Relaxed surfaces of NiPt4 (I4/m)

Miller indices refer to the conventional cell with roughly a = 6.2 Å, c = 3.9 Å. A slab's termination, or an adsorbate's site, needn't be the most stable one. Unless it was free, the lattice is the bulk crystal's, which may come from another functional.

A (121) slab (5 Ni and 20 Pt atoms, net moment 12.3 μB), relaxed in r2SCAN:
25
Lattice="4.7427 0 0 2.3848 6.8533 0 0 0 23.2051" pbc="T T F"
Pt 3.103 2.766 7.119
Pt 3.148 5.469 7.13
Pt 5.548 6.838 7.109
Pt 0.749 1.33 7.162
Ni 5.509 4.122 7.172
Pt 4.743 5.502 9.337
Pt 2.355 1.351 9.424
Pt 4.763 2.733 9.383
Pt 2.357 4.092 9.388
Ni 7.113 6.85 9.355
Pt 3.943 1.385 11.594
Ni 1.59 2.748 11.603
Pt 3.98 4.11 11.611
Pt 6.368 5.506 11.556
Pt 3.939 6.843 11.65
Pt 0.823 1.403 13.817
Pt 3.159 2.763 13.822
Pt 5.568 4.144 13.781
Ni 3.194 5.498 13.85
Pt 5.564 6.847 13.868
Ni 2.414 1.373 16.033
Pt 2.431 4.165 16.043
Pt 0.032 0.026 16.075
Pt 4.82 2.729 16.086
Pt 4.759 5.51 16.097

A (231) slab (14 Ni and 56 Pt atoms, net moment 32.4 μB), relaxed in r2SCAN:
70
Lattice="4.7427 0 0 -1.536 19.7159 0 0 0 25.1061" pbc="T T F"
Ni 3.202 19.533 7.373
Pt 0.851 18.33 7.519
Pt 1.544 8.365 7.578
Pt 3.192 16.987 7.817
Pt 3.936 7.088 7.867
Pt 0.866 15.653 8.038
Pt 1.602 5.741 8.083
Pt 3.226 14.388 8.344
Pt 3.957 4.479 8.372
Ni 1.587 3.232 8.701
Ni 0.839 13.107 8.668
Pt 3.983 1.894 8.829
Pt 3.203 11.815 8.888
Pt 1.625 0.661 9.144
Pt 0.849 10.495 9.111
Pt 3.265 9.19 9.463
Pt 2.455 18.997 9.654
Pt 0.773 7.769 10.009
Pt 0.015 17.618 9.995
Ni 3.148 6.366 10.243
Ni 2.403 16.258 10.238
Pt 0.79 5.032 10.546
Pt 0.05 14.931 10.506
Pt 2.419 13.562 10.843
Pt 3.158 3.666 10.87
Pt 0.101 12.22 11.13
Pt 0.809 2.339 11.173
Pt 2.428 10.878 11.437
Pt 3.139 1.035 11.522
Ni 0.041 9.592 11.759
Ni -0.756 19.446 11.803
Pt 2.426 8.241 12.018
Pt 1.615 18.093 12.081
Pt 0.002 6.88 12.412
Pt -0.775 16.746 12.439
Pt 2.41 5.547 12.694
Pt 1.651 15.396 12.667
Pt -0.739 14.049 13.025
Pt -0.015 4.186 13.088
Ni 2.37 2.834 13.347
Ni 1.632 12.697 13.303
Pt -0.727 11.392 13.584
Pt -0.016 1.549 13.669
Pt 1.603 10.087 13.933
Pt 2.311 0.206 13.976
Pt 3.996 8.76 14.236
Pt 3.2 18.581 14.263
Pt 1.622 7.395 14.56
Pt 0.826 17.211 14.6
Ni 4.006 6.061 14.863
Ni 3.216 15.884 14.868
Pt 1.639 4.657 15.097
Pt 0.86 14.524 15.111
Pt 3.163 13.146 15.452
Pt 3.889 3.237 15.644
Pt 1.563 1.931 15.995
Pt 0.787 11.765 15.962
Pt 3.952 0.611 16.218
Pt 3.171 10.532 16.277
Ni 0.824 9.194 16.405
Ni 0.036 19.036 16.438
Pt 3.198 7.948 16.734
Pt 2.392 17.755 16.762
Pt 0.81 6.685 17.023
Pt 0.009 16.489 17.068
Pt 3.219 5.338 17.239
Pt 2.426 15.156 17.289
Pt 0.868 4.062 17.528
Pt 0.025 13.812 17.587
Ni 2.416 12.609 17.733

A (101) slab (4 Ni and 16 Pt atoms, net moment 8.8 μB), relaxed in r2SCAN with the first 8 atoms held:
20
Lattice="4.7427 0 0 0.7949 4.6756 0 0 0 26.6721" pbc="T T F"
Pt 1.568 2.155 11.052
Pt 3.919 0.925 11.688
Pt 2.387 4.399 12.368
Pt 4.737 3.17 13.004
Ni 2.358 1.991 13.668
Pt 4.721 0.812 14.331
Pt 3.124 4.258 14.967
Pt 0.797 3.057 15.647
Ni 0.802 4.563 7.397
Pt 3.169 3.451 7.897
Pt 0.774 2.185 8.279
Pt 3.15 1.062 8.991
Pt 1.561 4.513 9.747
Ni 3.954 3.329 10.425
Pt 3.126 1.84 16.252
Ni 0.774 0.672 16.866
Pt 4.017 4.146 17.621
Pt 1.591 2.985 18.405
Pt 3.984 1.753 18.875
Pt 1.54 0.585 19.293

A (100) slab (8 Ni and 32 Pt atoms, net moment 17.2 μB), relaxed in r2SCAN:
40
Lattice="6.1193 0 0 0 7.7668 0 0 0 26.4586" pbc="T T F"
Ni 6.098 0 7.461
Pt 4.258 1.889 7.885
Pt 4.258 5.878 7.885
Pt 2.447 0 8.326
Pt 2.544 3.883 8.417
Pt 0.722 1.992 8.832
Pt 0.722 5.775 8.832
Pt 4.981 3.883 9.468
Pt 4.895 0 9.599
Ni 3.046 1.949 10.191
Ni 3.046 5.818 10.191
Pt 1.216 0 10.793
Pt 1.197 3.883 10.812
Pt 5.477 1.949 11.411
Pt 5.477 5.818 11.411
Pt 3.692 0 12.013
Pt 3.698 3.883 11.965
Pt 1.837 1.93 12.567
Pt 1.837 5.837 12.567
Ni 0.003 0 13.22
Ni 6.117 3.883 13.238
Pt 4.282 1.954 13.891
Pt 4.282 5.813 13.891
Pt 2.427 3.883 14.445
Pt 2.421 0 14.493
Pt 0.642 1.934 15.048
Pt 0.642 5.832 15.048
Pt 4.923 0 15.647
Pt 4.903 3.883 15.666
Ni 3.073 1.935 16.268
Ni 3.073 5.832 16.268
Pt 1.225 3.883 16.86
Pt 1.138 0 16.991
Pt 5.397 1.891 17.627
Pt 5.397 5.876 17.627
Pt 3.575 0 18.041
Pt 3.673 3.883 18.133
Pt 1.861 1.994 18.574
Pt 1.861 5.772 18.574
Ni 0.022 3.883 18.998
